Relaxed surfaces of La2Ni12P7 (P-6)

Miller indices refer to the conventional cell with roughly a = 9.1 Å, c = 3.8 Å. A slab's termination, or an adsorbate's site, needn't be the most stable one. Unless it was free, the lattice is the bulk crystal's, which may come from another functional.

A (10-10) slab (4 La, 24 Ni and 14 P atoms), relaxed in r2SCAN with the first 16 atoms held:
42
Lattice="3.7727 0 0 0 9.0798 0 0 0 30.1281" pbc="T T F"
Ni 0 1.403 12.083
Ni 1.886 3.053 13.229
P 1.886 5.451 13.471
Ni 0 6.765 13.663
La 1.886 0 13.946
P 0 2.261 14.207
Ni 0 4.438 14.445
Ni 1.886 5.886 15.683
Ni 1.886 3.101 15.843
P 0 7.723 15.774
Ni 0 0.912 16.093
P 0 4.54 16.567
Ni 1.886 8.174 16.948
P 1.886 1.403 17.325
Ni 0 6.429 17.54
Ni 0 2.753 17.716
P 0 3.091 7.921
Ni 1.886 1.275 8.133
P 0 0.011 8.256
Ni 1.886 7.934 8.33
Ni 0 5.221 8.512
Ni 1.886 3.614 9.008
P 1.886 5.985 9.4
Ni 0 1.76 9.684
Ni 0 7.384 9.78
Ni 1.886 0.062 10.684
P 1.886 2.23 10.998
La 0 4.516 11.324
Ni 1.886 6.854 11.616
P 0 8.195 11.822
Ni 1.886 4.638 18.195
P 1.886 6.769 18.882
La 0 9.047 19.173
Ni 1.886 2.395 19.514
P 0 3.704 19.709
Ni 0 5.923 19.944
Ni 1.886 7.548 21.14
Ni 0 2.151 21.227
P 1.886 0.945 21.455
La 1.886 4.485 21.902
P 0 6.754 22.043
Ni 0 8.955 22.02

A (12-31) slab (10 La, 60 Ni and 35 P atoms), relaxed in r2SCAN with the first 33 atoms held:
105
Lattice="9.8324 0 0 -1.2972 11.7342 0 0 0 26.6438" pbc="T T F"
P 0.876 5.527 11.305
Ni 2.053 7.506 11.431
P 4.309 3.41 11.521
Ni 5.343 5.521 11.589
P 9.714 0.114 11.82
P 7.923 3.265 12.489
P 3.552 0.006 12.713
P 8.535 8.221 12.716
Ni 7.726 5.877 12.766
Ni 4.455 7.708 12.766
P 5.595 9.659 12.946
Ni 0.755 9.59 12.976
La 6.364 0.83 13.105
Ni 0.353 6.942 13.109
Ni -0.038 4.335 13.191
Ni 5.792 3.771 13.25
Ni 1.541 0.466 13.449
Ni 3.545 2.179 13.358
Ni 9.225 1.653 13.467
La 2.895 5.172 13.494
P 2.323 8.113 13.64
Ni 8.016 10.49 13.573
Ni 3.5 10.092 13.766
P 5.757 5.996 13.856
Ni 6.791 8.107 13.924
P 1.33 2.7 14.155
P -0.462 5.851 14.824
P 4.999 2.592 15.047
Ni -0.659 8.463 15.1
Ni 5.903 10.294 15.101
P 0.15 10.807 15.051
Ni 3.5 0.441 15.311
P 8.34 0.511 15.281
P 3.726 9.932 7.834
La 2.24 7.389 8.101
P 5.888 3.684 8.237
P -0.643 6.506 8.238
P 2.711 4.514 8.257
Ni 1.635 2.6 8.471
Ni 4.918 0.372 8.61
Ni 7.835 4.621 8.593
La 8.512 11.662 8.633
Ni 7.27 2.122 8.652
Ni 1.696 10.457 8.678
Ni 5.607 10.655 8.749
Ni -0.705 8.604 8.836
Ni 7.173 7.078 8.865
Ni 4.987 8.259 8.944
P 9.291 2.891 8.998
Ni 0.61 4.872 9.026
P 2.849 0.871 9.141
Ni 5.103 5.547 9.075
Ni 4.065 3.003 9.199
P 7.05 9.207 9.458
P 6.539 0.655 10.088
P 0.837 9.133 10.23
Ni 2.902 5.152 10.389
P 7.13 5.723 10.482
P 4.089 7.041 10.568
Ni 6.362 3.413 10.661
Ni -0.719 6.941 10.754
La 3.585 9.949 10.838
Ni 8.391 1.715 10.874
Ni 8.818 4.356 10.852
Ni 4.279 1.209 10.961
Ni 0.756 11.333 11.017
Ni 8.699 9.643 11.123
Ni 6.514 10.79 11.125
La 1.478 2.57 11.173
Ni 6.6 7.998 11.302
La 7.822 3.429 15.436
Ni 1.789 9.49 15.424
Ni 5.05 4.766 15.639
Ni 7.292 6.348 15.623
Ni 1.373 6.932 15.557
Ni 0.698 1.244 15.716
Ni 2.952 2.936 15.697
Ni 0.811 4.274 15.744
La 4.37 7.749 15.775
P 3.809 10.684 15.994
Ni 6.329 0.884 16.081
Ni 8.16 10.675 16.179
P 7.207 8.577 16.276
P 2.742 5.253 16.566
Ni 0.804 11.054 17.248
Ni 5.005 2.845 17.339
P 1.002 8.542 17.263
Ni 8.546 1.112 17.501
P 2.952 1.59 17.463
P 6.459 5.14 17.455
Ni 4.578 0.265 17.697
P -0.113 3.118 17.721
Ni 2.991 9.478 17.721
Ni 2.021 3.59 17.809
Ni 8.793 9.001 17.778
Ni 2.429 7.047 17.854
Ni 6.345 7.318 17.881
Ni 4.432 5.665 17.952
La -0.5 6.074 17.957
Ni 7.505 3.338 18.155
Ni 1.025 1.342 18.273
P 6.432 1.413 18.297
P -1.195 11.144 18.343
La 5.832 10.277 18.537
P 4.299 7.8 18.775

A (0001) slab (6 La, 36 Ni and 21 P atoms), relaxed in r2SCAN with the first 21 atoms held:
63
Lattice="9.0798 0 0 -4.5399 7.8633 0 0 0 25.0717" pbc="T T F"
La 0 0 11.593
Ni 6.327 1.472 11.593
Ni 2.651 1.648 11.593
P 4.54 2.621 11.593
Ni -0.912 3.096 11.593
P 1.357 3.414 11.593
Ni 4.641 4.743 11.593
P -2.261 4.981 11.593
Ni 2.315 5.526 11.593
Ni -1.403 7.105 11.593
P 0.905 7.331 11.593
P 2.315 0.284 13.479
Ni 4.448 1.013 13.479
P 7.677 1.863 13.479
Ni 0.905 2.24 13.479
Ni 5.978 3.345 13.479
Ni 3.194 3.505 13.479
La 0 5.242 13.479
P 3.628 5.717 13.479
Ni -3.053 5.959 13.479
Ni 2.147 7.527 13.479
La 0 0 7.594
P 1.214 3.333 7.676
P -2.26 5.145 7.676
P 1.046 7.248 7.676
Ni -1.016 3.206 8.007
Ni 2.271 5.381 8.007
Ni -1.256 7.14 8.007
P 4.54 2.621 8.063
Ni 6.243 1.404 8.152
Ni 2.634 1.755 8.152
Ni 4.742 4.705 8.152
La 0 5.242 9.609
P 2.255 0.274 9.707
P 7.715 1.815 9.707
Ni 0.839 2.225 9.714
P 3.65 5.774 9.707
Ni -3.033 6.024 9.714
Ni 2.194 7.477 9.714
Ni 4.426 0.898 9.854
Ni 6.089 3.384 9.854
Ni 3.104 3.581 9.854
Ni 6.37 1.433 15.249
Ni 2.596 1.63 15.249
Ni 4.653 4.8 15.249
P 4.54 2.621 15.253
Ni -0.881 3.128 15.41
P 1.323 3.448 15.437
P -2.216 4.994 15.437
Ni 2.271 5.537 15.41
Ni -1.391 7.062 15.41
P 0.893 7.285 15.437
La 0 0 15.466
Ni 4.437 0.949 16.77
Ni 6.039 3.367 16.77
Ni 3.144 3.546 16.77
Ni 0.872 2.108 17.098
Ni -3.15 6.054 17.098
Ni 2.278 7.564 17.098
P 2.356 0.315 17.308
P 7.629 1.883 17.308
P 3.635 5.665 17.308
La 0 5.242 17.466

A (21-31) slab (10 La, 60 Ni and 35 P atoms), relaxed in r2SCAN with the first 38 atoms held:
105
Lattice="9.8324 0 0 1.2972 11.7342 0 0 0 27.1403" pbc="T T F"
Ni 4.712 0.621 11.396
P 2.745 2.122 11.561
Ni 2.106 4.519 11.559
P 4.076 5.615 11.566
Ni 2.593 7.372 11.749
Ni 7.544 9.958 11.955
Ni 8.423 7.371 12.316
Ni 3.392 9.903 12.489
Ni 9.479 4.969 12.584
P 1.938 11.626 12.728
Ni 0.693 2.521 12.896
P 5.608 10.749 12.926
P 5.684 2.498 12.969
Ni 2.651 0.671 13.111
La 5.49 7.758 13.118
Ni 7.78 3.357 13.315
Ni 5.377 4.706 13.38
La 7.661 0.366 13.507
Ni 3.264 3.207 13.731
P 7.509 5.616 13.694
Ni 3.041 5.899 13.659
P 8.846 9.15 13.657
P 1.297 4.708 13.896
Ni 10.491 7.105 13.894
P 2.628 8.201 13.901
Ni 1.145 9.958 14.083
Ni 4.799 0.81 14.289
Ni 6.975 9.957 14.651
Ni 0.648 0.755 14.824
Ni 8.032 7.555 14.918
P 9.026 2.478 15.062
Ni 9.077 5.107 15.231
P 2.863 1.601 15.261
P 4.237 5.084 15.303
Ni 1.204 3.257 15.445
La 4.042 10.344 15.452
Ni 6.332 5.943 15.65
Ni 3.93 7.292 15.715
Ni 6.35 4.873 8.135
P 4.844 6.52 8.086
P 8.469 5.595 8.233
La 8.407 2.466 8.341
P 9.919 9.094 8.324
P 5.985 10.41 8.301
La 1.89 6.823 8.419
Ni 4.57 8.795 8.437
Ni 6.812 7.324 8.566
Ni 2.238 9.938 8.798
Ni 4.281 11.554 8.796
Ni 9.894 11.199 8.923
P 0.721 0.432 8.999
Ni 5.509 0.582 9.11
P 5.573 2.954 9.164
P 2.071 4.001 9.179
Ni 7.853 9.789 9.239
Ni 4.125 4.76 9.315
Ni 3.504 2.166 9.475
Ni 9.027 7.341 9.597
Ni 9.894 4.713 9.919
Ni 1.067 2.372 10.179
Ni 4.755 7.192 10.247
P 3.441 8.985 10.362
P 8.393 11.655 10.523
P 7.074 8.177 10.606
Ni 5.422 9.98 10.591
La 6.965 5.176 10.773
Ni 1.907 0.08 10.863
Ni 9.154 0.825 10.963
Ni 6.816 2.138 10.973
P 10.332 6.524 11.236
La 10.446 9.471 11.218
P 8.958 3.036 11.31
Ni 4.503 3.399 11.395
La 6.2 2.958 15.829
Ni 1.81 5.708 15.936
Ni 1.657 8.396 15.901
Ni 9.135 9.611 16.039
P 7.399 11.701 16.011
P 9.737 7.154 16.145
P 6.091 8.196 16.067
P 1.207 10.823 16.255
Ni 8.344 0.874 16.37
Ni 3.405 3.412 16.541
Ni 4.153 0.837 16.938
Ni 9.048 3.3 17.231
Ni 7.774 7.559 17.405
Ni 6.705 10.065 17.385
P 7.507 5.06 17.472
P 1.338 4.176 17.576
Ni 9.545 5.697 17.684
Ni 4.685 8.7 17.721
P 2.741 7.8 17.755
Ni 2.466 9.979 17.894
Ni 10.289 8.147 18.048
Ni 6.336 0.767 18.071
La 1.459 1.266 18.237
Ni 9.918 11.006 18.17
P 4.66 10.822 18.315
P 4.672 2.554 18.382
La 4.82 5.722 18.371
P 8.539 9.401 18.388
P 8.331 1.53 18.528
Ni 6.824 3.177 18.488
Ni 1.932 6.021 18.559
Ni 2.945 3.749 18.957

A (10-10) slab (4 La, 24 Ni and 14 P atoms), relaxed in RPBE with the first 21 atoms held:
42
Lattice="3.8242 0 0 0 9.2135 0 0 0 30.3572" pbc="T T F"
P 0 3.174 6.671
Ni 1.912 1.311 6.881
P 0 0.036 7.029
Ni 1.912 8.058 7.09
Ni 0 5.333 7.3
Ni 1.912 3.688 7.807
P 1.912 6.105 8.226
Ni 0 1.83 8.473
Ni 0 7.535 8.601
Ni 1.912 0.109 9.483
P 1.912 2.303 9.817
La 0 4.607 10.147
Ni 1.912 7.035 10.501
P 0 8.311 10.695
Ni 0 1.431 10.922
Ni 1.912 3.086 12.073
P 1.912 5.517 12.31
Ni 0 6.866 12.51
La 1.912 0 12.807
P 0 2.28 13.081
Ni 0 4.493 13.308
Ni 1.912 5.971 14.561
P 0 7.843 14.65
Ni 1.912 3.134 14.774
Ni 0 0.932 15.007
P 0 4.587 15.467
Ni 1.912 8.315 15.834
P 1.912 1.415 16.28
Ni 0 6.524 16.441
Ni 0 2.799 16.697
Ni 1.912 4.715 17.155
P 1.912 6.889 17.815
La 0 9.174 18.13
Ni 1.912 2.422 18.495
P 0 3.77 18.698
Ni 0 6.025 18.899
Ni 1.912 7.65 20.116
Ni 0 2.186 20.236
P 1.912 0.944 20.436
La 1.912 4.577 20.865
P 0 6.843 21.041
Ni 0 9.079 21.034

A (10-10) slab (4 La, 24 Ni and 14 P atoms), relaxed in RPBE with the first 21 atoms held:
42
Lattice="3.8242 0 0 0 9.2135 0 0 0 30.3572" pbc="T T F"
P 0 6.841 6.823
Ni 0 9.078 6.836
La 1.912 4.571 7.017
P 1.912 0.945 7.437
Ni 0 2.184 7.644
Ni 1.912 7.648 7.75
Ni 0 6.02 8.964
P 0 3.76 9.191
Ni 1.912 2.427 9.392
La 0 9.18 9.738
P 1.912 6.886 10.042
Ni 1.912 4.714 10.741
Ni 0 2.794 11.213
Ni 0 6.533 11.41
P 1.912 1.418 11.6
Ni 1.912 8.306 12.01
P 0 4.607 12.391
Ni 0 0.917 12.869
Ni 1.912 3.125 13.123
P 0 7.836 13.213
Ni 1.912 5.982 13.308
Ni 0 4.512 14.555
P 0 2.289 14.755
La 1.912 9.211 15.045
Ni 0 6.884 15.423
P 1.912 5.53 15.561
Ni 1.912 3.116 15.785
Ni 0 1.483 16.889
P 0 8.374 17.208
Ni 1.912 6.979 17.411
La 0 4.606 17.727
P 1.912 2.309 18.031
Ni 1.912 0.106 18.351
Ni 0 7.532 19.275
Ni 0 1.804 19.361
P 1.912 6.099 19.654
Ni 1.912 3.686 20.056
Ni 0 5.324 20.57
P 0 0.04 20.841
Ni 1.912 8.066 20.775
Ni 1.912 1.317 20.971
P 0 3.151 21.172

A (10-10) slab with H added as an adsorbate (1 H, 8 La, 48 Ni and 28 P atoms), relaxed in RPBE with the first 42 atoms held:
85
Lattice="7.6483 0 0 0 9.2135 0 0 0 30.3572" pbc="T T F"
P 0 3.174 6.671
P 3.824 3.174 6.671
Ni 1.912 1.311 6.881
Ni 5.736 1.311 6.881
P 0 0.036 7.029
P 3.824 0.036 7.029
Ni 1.912 8.058 7.09
Ni 5.736 8.058 7.09
Ni 0 5.333 7.3
Ni 3.824 5.333 7.3
Ni 1.912 3.688 7.807
Ni 5.736 3.688 7.807
P 1.912 6.105 8.226
P 5.736 6.105 8.226
Ni 0 1.83 8.473
Ni 3.824 1.83 8.473
Ni 0 7.535 8.601
Ni 3.824 7.535 8.601
Ni 1.912 0.109 9.483
Ni 5.736 0.109 9.483
P 1.912 2.303 9.817
P 5.736 2.303 9.817
La 0 4.607 10.147
La 3.824 4.607 10.147
Ni 1.912 7.035 10.501
Ni 5.736 7.035 10.501
P 0 8.311 10.695
P 3.824 8.311 10.695
Ni 0 1.431 10.922
Ni 3.824 1.431 10.922
Ni 1.912 3.086 12.073
Ni 5.736 3.086 12.073
P 1.912 5.517 12.31
P 5.736 5.517 12.31
Ni 0 6.866 12.51
Ni 3.824 6.866 12.51
La 1.912 0 12.807
La 5.736 0 12.807
P 0 2.28 13.081
P 3.824 2.28 13.081
Ni 0 4.493 13.308
Ni 3.824 4.493 13.308
Ni 1.919 5.982 14.553
Ni 5.754 5.986 14.551
P 3.823 7.841 14.649
P 7.646 7.837 14.646
Ni 1.903 3.136 14.779
Ni 5.714 3.135 14.779
Ni 3.819 0.932 15.011
Ni 7.642 0.925 15.005
P 3.808 4.566 15.47
P 7.632 4.578 15.467
Ni 1.909 8.312 15.838
Ni 5.738 8.312 15.839
P 1.906 1.411 16.283
P 5.734 1.411 16.285
Ni 0.013 6.517 16.436
Ni 3.838 6.506 16.427
Ni 3.821 2.786 16.72
Ni 7.647 2.785 16.692
Ni 1.909 4.703 17.149
Ni 5.742 4.702 17.147
P 1.912 6.877 17.806
P 5.742 6.875 17.807
La 3.823 9.155 18.117
La 7.646 9.185 18.154
Ni 1.886 2.411 18.529
Ni 5.754 2.413 18.529
P 7.644 3.728 18.694
P 3.819 3.757 18.723
Ni 0.005 5.968 18.876
Ni 3.825 6.009 18.875
Ni 1.917 7.646 20.103
Ni 5.731 7.646 20.102
Ni 3.82 2.151 20.228
P 1.911 0.893 20.403
P 5.734 0.896 20.404
Ni 7.646 2.244 20.386
La 1.905 4.564 20.911
La 5.738 4.563 20.911
P 3.823 6.826 21.016
P 7.648 6.831 20.988
Ni 7.646 9.049 21.03
Ni 3.823 9.054 21.034
H 0.004 3.225 21.688

A (10-10) slab with H added as an adsorbate (1 H, 8 La, 48 Ni and 28 P atoms), relaxed in RPBE with the first 42 atoms held:
85
Lattice="7.6483 0 0 0 9.2135 0 0 0 30.3572" pbc="T T F"
P 0 6.841 6.823
P 3.824 6.841 6.823
Ni 0 9.078 6.836
Ni 3.824 9.078 6.836
La 1.912 4.571 7.017
La 5.736 4.571 7.017
P 1.912 0.945 7.437
P 5.736 0.945 7.437
Ni 0 2.184 7.644
Ni 3.824 2.184 7.644
Ni 1.912 7.648 7.75
Ni 5.736 7.648 7.75
Ni 0 6.02 8.964
Ni 3.824 6.02 8.964
P 0 3.76 9.191
P 3.824 3.76 9.191
Ni 1.912 2.427 9.392
Ni 5.736 2.427 9.392
La 0 9.18 9.738
La 3.824 9.18 9.738
P 1.912 6.886 10.042
P 5.736 6.886 10.042
Ni 1.912 4.714 10.741
Ni 5.736 4.714 10.741
Ni 0 2.794 11.213
Ni 3.824 2.794 11.213
Ni 0 6.533 11.41
Ni 3.824 6.533 11.41
P 1.912 1.418 11.6
P 5.736 1.418 11.6
Ni 1.912 8.306 12.01
Ni 5.736 8.306 12.01
P 0 4.607 12.391
P 3.824 4.607 12.391
Ni 0 0.917 12.869
Ni 3.824 0.917 12.869
Ni 1.912 3.125 13.123
Ni 5.736 3.125 13.123
P 0 7.836 13.213
P 3.824 7.836 13.213
Ni 1.912 5.982 13.308
Ni 5.736 5.982 13.308
Ni 0 4.512 14.555
Ni 3.824 4.515 14.553
P 0 2.289 14.766
P 3.824 2.293 14.751
La 1.911 0.003 15.043
La 5.737 0.003 15.043
Ni 0 6.887 15.416
Ni 3.824 6.884 15.417
P 1.911 5.528 15.559
P 5.737 5.528 15.559
Ni 1.907 3.117 15.783
Ni 5.742 3.117 15.783
Ni 0 1.491 16.925
Ni 3.824 1.482 16.873
P 0 8.373 17.203
P 3.824 8.372 17.2
Ni 1.907 6.979 17.396
Ni 5.741 6.979 17.396
La 0 4.605 17.726
La 3.824 4.6 17.723
P 1.915 2.307 18.029
P 5.734 2.307 18.029
Ni 1.917 0.101 18.34
Ni 5.731 0.101 18.34
Ni 3.824 1.806 19.324
Ni 0 7.534 19.267
Ni 3.824 7.51 19.262
Ni 0 1.773 19.427
P 1.931 6.1 19.643
P 5.717 6.1 19.643
Ni 1.919 3.701 20.081
Ni 5.729 3.701 20.081
Ni 3.824 5.311 20.581
Ni 0 5.378 20.562
P 3.824 0.006 20.796
Ni 1.902 8.053 20.767
Ni 5.746 8.053 20.767
P 0 0.038 20.897
Ni 1.982 1.291 20.946
Ni 5.666 1.291 20.946
P 0 3.227 21.097
P 3.824 3.115 21.163
H 0 2.873 22.481

A (10-10) slab with S added as an adsorbate (8 La, 48 Ni, 28 P and 1 S atoms), relaxed in RPBE with the first 42 atoms held:
85
Lattice="7.6483 0 0 0 9.2135 0 0 0 30.3572" pbc="T T F"
P 0 3.174 6.671
P 3.824 3.174 6.671
Ni 1.912 1.311 6.881
Ni 5.736 1.311 6.881
P 0 0.036 7.029
P 3.824 0.036 7.029
Ni 1.912 8.058 7.09
Ni 5.736 8.058 7.09
Ni 0 5.333 7.3
Ni 3.824 5.333 7.3
Ni 1.912 3.688 7.807
Ni 5.736 3.688 7.807
P 1.912 6.105 8.226
P 5.736 6.105 8.226
Ni 0 1.83 8.473
Ni 3.824 1.83 8.473
Ni 0 7.535 8.601
Ni 3.824 7.535 8.601
Ni 1.912 0.109 9.483
Ni 5.736 0.109 9.483
P 1.912 2.303 9.817
P 5.736 2.303 9.817
La 0 4.607 10.147
La 3.824 4.607 10.147
Ni 1.912 7.035 10.501
Ni 5.736 7.035 10.501
P 0 8.311 10.695
P 3.824 8.311 10.695
Ni 0 1.431 10.922
Ni 3.824 1.431 10.922
Ni 1.912 3.086 12.073
Ni 5.736 3.086 12.073
P 1.912 5.517 12.31
P 5.736 5.517 12.31
Ni 0 6.866 12.51
Ni 3.824 6.866 12.51
La 1.912 0 12.807
La 5.736 0 12.807
P 0 2.28 13.081
P 3.824 2.28 13.081
Ni 0 4.493 13.308
Ni 3.824 4.493 13.308
Ni 1.905 5.974 14.548
Ni 5.739 5.973 14.548
P 0 7.842 14.643
P 3.824 7.846 14.648
Ni 1.918 3.126 14.777
Ni 5.739 3.125 14.777
Ni -0.001 0.937 15.003
Ni 3.824 0.942 15.007
P 0.006 4.562 15.472
P 3.829 4.554 15.474
Ni 1.908 8.304 15.832
Ni 5.739 8.304 15.832
P 1.908 1.411 16.287
P 5.74 1.411 16.287
Ni 0.001 6.51 16.424
Ni 3.825 6.503 16.419
Ni 0.001 2.782 16.726
Ni 3.824 2.779 16.739
Ni 1.913 4.694 17.106
Ni 5.733 4.695 17.104
P 1.909 6.856 17.792
P 5.74 6.855 17.792
La 3.824 9.144 18.095
La 0 9.171 18.142
Ni 1.893 2.428 18.561
Ni 5.755 2.428 18.56
P 0 3.702 18.759
P 3.824 3.75 18.753
Ni 0.001 5.933 18.857
Ni 3.825 5.987 18.869
Ni 1.924 7.615 20.065
Ni 5.724 7.615 20.065
Ni 3.824 2.113 20.219
P 1.917 0.84 20.372
P 5.731 0.84 20.372
Ni -0.001 2.184 20.415
P 0 6.813 20.936
P 3.824 6.801 20.997
Ni 0 9.002 21.011
Ni 3.824 9.017 21.023
La 1.882 4.522 21.086
La 5.766 4.523 21.085
S -0.001 3.169 22.542

A (10-10) slab with S added as an adsorbate (8 La, 48 Ni, 28 P and 1 S atoms), relaxed in RPBE with the first 42 atoms held:
85
Lattice="7.6483 0 0 0 9.2135 0 0 0 30.3572" pbc="T T F"
P 0 3.174 6.671
P 3.824 3.174 6.671
Ni 1.912 1.311 6.881
Ni 5.736 1.311 6.881
P 0 0.036 7.029
P 3.824 0.036 7.029
Ni 1.912 8.058 7.09
Ni 5.736 8.058 7.09
Ni 0 5.333 7.3
Ni 3.824 5.333 7.3
Ni 1.912 3.688 7.807
Ni 5.736 3.688 7.807
P 1.912 6.105 8.226
P 5.736 6.105 8.226
Ni 0 1.83 8.473
Ni 3.824 1.83 8.473
Ni 0 7.535 8.601
Ni 3.824 7.535 8.601
Ni 1.912 0.109 9.483
Ni 5.736 0.109 9.483
P 1.912 2.303 9.817
P 5.736 2.303 9.817
La 0 4.607 10.147
La 3.824 4.607 10.147
Ni 1.912 7.035 10.501
Ni 5.736 7.035 10.501
P 0 8.311 10.695
P 3.824 8.311 10.695
Ni 0 1.431 10.922
Ni 3.824 1.431 10.922
Ni 1.912 3.086 12.073
Ni 5.736 3.086 12.073
P 1.912 5.517 12.31
P 5.736 5.517 12.31
Ni 0 6.866 12.51
Ni 3.824 6.866 12.51
La 1.912 0 12.807
La 5.736 0 12.807
P 0 2.28 13.081
P 3.824 2.28 13.081
Ni 0 4.493 13.308
Ni 3.824 4.493 13.308
Ni 1.894 5.959 14.571
Ni 5.732 5.966 14.567
P 3.822 7.844 14.647
P 7.647 7.84 14.658
Ni 1.926 3.134 14.769
Ni 5.739 3.134 14.767
Ni 0 0.937 15.009
Ni 3.824 0.928 15.005
P 3.818 4.597 15.467
P 7.644 4.606 15.466
Ni 1.912 8.314 15.834
Ni 5.736 8.316 15.834
P 1.915 1.421 16.274
P 5.739 1.421 16.274
Ni 3.836 6.533 16.441
Ni 0.007 6.529 16.475
Ni 0.005 2.821 16.692
Ni 3.833 2.801 16.684
Ni 1.927 4.724 17.176
Ni 5.73 4.724 17.181
P 1.914 6.9 17.829
P 5.745 6.901 17.831
La 0.004 9.191 18.113
La 3.827 9.18 18.123
Ni 1.914 2.423 18.475
Ni 5.736 2.419 18.476
P 3.823 3.778 18.685
P 7.646 3.79 18.696
Ni 3.831 6.023 18.883
Ni 0.008 6.036 18.967
Ni 1.919 7.674 20.114
Ni 5.736 7.673 20.115
Ni 0 2.184 20.188
Ni 3.825 2.19 20.212
P 1.921 0.956 20.416
P 5.731 0.956 20.415
La 5.726 4.548 20.923
La 1.921 4.551 20.924
P 3.827 6.84 21.026
P 0.003 6.964 21.03
Ni 3.826 9.085 21.031
Ni 0.001 9.139 21.057
S 7.644 5.651 22.767

A (10-10) slab (8 La, 48 Ni and 28 P atoms), relaxed in RPBE with the first 42 atoms held:
84
Lattice="7.6483 0 0 0 9.2135 0 0 0 30.3572" pbc="T T F"
P 0 3.174 6.671
P 3.824 3.174 6.671
Ni 1.912 1.311 6.881
Ni 5.736 1.311 6.881
P 0 0.036 7.029
P 3.824 0.036 7.029
Ni 1.912 8.058 7.09
Ni 5.736 8.058 7.09
Ni 0 5.333 7.3
Ni 3.824 5.333 7.3
Ni 1.912 3.688 7.807
Ni 5.736 3.688 7.807
P 1.912 6.105 8.226
P 5.736 6.105 8.226
Ni 0 1.83 8.473
Ni 3.824 1.83 8.473
Ni 0 7.535 8.601
Ni 3.824 7.535 8.601
Ni 1.912 0.109 9.483
Ni 5.736 0.109 9.483
P 1.912 2.303 9.817
P 5.736 2.303 9.817
La 0 4.607 10.147
La 3.824 4.607 10.147
Ni 1.912 7.035 10.501
Ni 5.736 7.035 10.501
P 0 8.311 10.695
P 3.824 8.311 10.695
Ni 0 1.431 10.922
Ni 3.824 1.431 10.922
Ni 1.912 3.086 12.073
Ni 5.736 3.086 12.073
P 1.912 5.517 12.31
P 5.736 5.517 12.31
Ni 0 6.866 12.51
Ni 3.824 6.866 12.51
La 1.912 0 12.807
La 5.736 0 12.807
P 0 2.28 13.081
P 3.824 2.28 13.081
Ni 0 4.493 13.308
Ni 3.824 4.493 13.308
Ni 1.914 5.971 14.56
Ni 5.737 5.971 14.56
P 0 7.842 14.649
P 3.825 7.842 14.649
Ni 1.911 3.131 14.771
Ni 5.735 3.131 14.771
Ni 0 0.93 15.007
Ni 3.824 0.931 15.006
P 0.001 4.586 15.467
P 3.825 4.586 15.467
Ni 1.913 8.316 15.834
Ni 5.737 8.316 15.834
P 1.912 1.414 16.28
P 5.737 1.414 16.28
Ni 0.001 6.523 16.442
Ni 3.825 6.523 16.441
Ni 0 2.797 16.696
Ni 3.824 2.797 16.697
Ni 1.911 4.715 17.154
Ni 5.738 4.715 17.154
P 1.913 6.888 17.813
P 5.736 6.888 17.813
La 0.001 9.174 18.13
La 3.825 9.175 18.13
Ni 1.913 2.427 18.495
Ni 5.737 2.427 18.495
P 0.001 3.77 18.697
P 3.825 3.769 18.698
Ni 0.001 6.026 18.9
Ni 3.825 6.026 18.9
Ni 1.913 7.648 20.117
Ni 5.737 7.648 20.117
Ni 0.001 2.183 20.233
Ni 3.825 2.183 20.234
P 1.912 0.944 20.436
P 5.737 0.944 20.436
La 1.914 4.578 20.861
La 5.736 4.578 20.861
P 0.001 6.844 21.043
P 3.825 6.844 21.043
Ni 0.001 9.077 21.036
Ni 3.825 9.077 21.037
